Relaxed crystal structures

LiFe4N4 (P-43m), relaxed in r2SCAN:
{"group": "P-43m", "cell": {"a": 4.54}, "sites": [["Li", "1a", 0, 0, 0], ["Fe", "1b", 0.5, 0.5, 0.5], ["Fe", "3d", 0.5, 0, 0], ["N", "4e", 0.2467, 0.2467, 0.2467]]}

Ca4CoN4 (I4/m), relaxed in r2SCAN:
{"group": "I4/m", "cell": {"a": 7.386, "c": 4.87}, "sites": [["Ca", "8h", 0.196, 0.388, 0], ["Co", "2a", 0, 0, 0], ["N", "8h", 0.0799, 0.7477, 0]]}

SrCr4N4 (I4/m), relaxed in r2SCAN:
{"group": "I4/m", "cell": {"a": 8.031, "c": 3.074}, "sites": [["Sr", "2a", 0, 0, 0], ["Cr", "8h", 0.167, 0.3851, 0], ["N", "8h", 0.3884, 0.2587, 0]]}

SrV4N4 (I4/m), relaxed in r2SCAN:
{"group": "I4/m", "cell": {"a": 7.972, "c": 3.139}, "sites": [["Sr", "2a", 0, 0, 0], ["V", "8h", 0.1751, 0.3706, 0], ["N", "8h", 0.3991, 0.2588, 0]]}

CaCo4N4 (I4/m), relaxed in r2SCAN:
{"group": "I4/m", "cell": {"a": 7.762, "c": 2.968}, "sites": [["Ca", "2a", 0, 0, 0], ["Co", "8h", 0.1635, 0.3792, 0], ["N", "8h", 0.3974, 0.2569, 0]]}

NaCr4N4 (I4/m), relaxed in r2SCAN:
{"group": "I4/m", "cell": {"a": 7.864, "c": 3.032}, "sites": [["Na", "2a", 0, 0, 0], ["Cr", "8h", 0.1793, 0.3694, 0], ["N", "8h", 0.4012, 0.256, 0]]}

LaCr4N4 (I4/m), relaxed in r2SCAN:
{"group": "I4/m", "cell": {"a": 8.032, "c": 3.122}, "sites": [["La", "2a", 0, 0, 0], ["Cr", "8h", 0.1637, 0.384, 0], ["N", "8h", 0.3906, 0.2636, 0]]}

NaFe4N4 (I4/m), relaxed in r2SCAN:
{"group": "I4/m", "cell": {"a": 7.947, "c": 3.229}, "sites": [["Na", "2a", 0, 0, 0], ["Fe", "8h", 0.189, 0.3644, 0], ["N", "8h", 0.4065, 0.239, 0]]}

NaFe4N4 (I4/m), relaxed in PBEsol:
{"group": "I4/m", "cell": {"a": 7.615, "c": 2.931}, "sites": [["Na", "2a", 0, 0, 0], ["Fe", "8h", 0.1779, 0.3744, 0], ["N", "8h", 0.4008, 0.2531, 0]]}

KFe4N4 (I4/m), relaxed in r2SCAN:
{"group": "I4/m", "cell": {"a": 8.095, "c": 3.29}, "sites": [["K", "2a", 0, 0, 0], ["Fe", "8h", 0.189, 0.3636, 0], ["N", "8h", 0.4016, 0.2298, 0]]}

CaFe4N4 (I4/m), relaxed in r2SCAN:
{"group": "I4/m", "cell": {"a": 8.006, "c": 3.134}, "sites": [["Ca", "2a", 0, 0, 0], ["Fe", "8h", 0.1773, 0.3633, 0], ["N", "8h", 0.4083, 0.2548, 0]]}

KFe4N4 (Cmmm), relaxed in r2SCAN:
{"group": "Cmmm", "cell": {"a": 4.841, "b": 12.178, "c": 4.841}, "sites": [["K", "2a", 0, 0, 0], ["Fe", "8m", 0.25, 0.25, 0.2506], ["N", "4i", 0, 0.3226, 0], ["N", "4j", 0, 0.1772, 0.5]]}

LiFe4N4 (I4/m), relaxed in r2SCAN:
{"group": "I4/m", "cell": {"a": 7.834, "c": 3.294}, "sites": [["Li", "2b", 0, 0, 0.5], ["Fe", "8h", 0.184, 0.3603, 0], ["N", "8h", 0.4082, 0.2401, 0]]}

LiFe4N4 (P-4), relaxed in r2SCAN:
{"group": "P-4", "cell": {"a": 5.486, "c": 3.082}, "sites": [["Li", "1a", 0, 0, 0], ["Fe", "4h", 0.3594, 0.1973, 0.7285], ["N", "4h", 0.295, 0.8346, 0.7633]]}

LiFe4N4 (P21/m), relaxed in r2SCAN:
{"group": "P2_1/m", "cell": {"a": 3.021, "b": 3.31, "c": 19.365, "beta": 91.8}, "sites": [["Li", "2e", 0.2468, 0.25, 0.4851], ["Fe", "2e", 0.1377, 0.25, 0.0448], ["Fe", "2e", 0.1864, 0.25, 0.2678], ["Fe", "2e", 0.2693, 0.25, 0.619], ["Fe", "2e", 0.303, 0.25, 0.8459], ["N", "2e", 0.6738, 0.25, 0.0976], ["N", "2e", 0.7145, 0.25, 0.3246], ["N", "2e", 0.7605, 0.25, 0.564], ["N", "2e", 0.8138, 0.25, 0.7882]]}

NaFe4N4 (P1), relaxed in r2SCAN:
{"group": "P1", "cell": {"a": 3.21, "b": 5.777, "c": 5.922, "alpha": 85.61, "beta": 75.24, "gamma": 75.11}, "sites": [["Na", "1a", 0, 0, 0], ["Fe", "1a", 0.1903, 0.4527, 0.1731], ["Fe", "1a", 0.3659, 0.8089, 0.4433], ["Fe", "1a", 0.6076, 0.1705, 0.5527], ["Fe", "1a", 0.8149, 0.5453, 0.8254], ["N", "1a", 0.2204, 0.1637, 0.366], ["N", "1a", 0.4069, 0.3466, 0.8369], ["N", "1a", 0.6395, 0.6496, 0.1533], ["N", "1a", 0.7687, 0.8257, 0.6343]]}

NaFe4N4 (P-3m1), relaxed in r2SCAN:
{"group": "P-3m1", "cell": {"a": 3.251, "c": 11.169}, "sites": [["Na", "1a", 0, 0, 0], ["Fe", "2d", "1/3", "2/3", 0.7896], ["Fe", "2d", "1/3", "2/3", 0.4172], ["N", "2d", "1/3", "2/3", 0.1608], ["N", "2d", "1/3", "2/3", 0.6117]]}

NaFe4N4 (R-3m), relaxed in r2SCAN:
{"group": "R-3m", "cell": {"a": 3.206, "c": 34.144}, "sites": [["Na", "3a", 0, 0, 0], ["Fe", "6c", 0, 0, 0.2633], ["Fe", "6c", 0, 0, 0.1407], ["N", "6c", 0, 0, 0.3857], ["N", "6c", 0, 0, 0.2045]]}
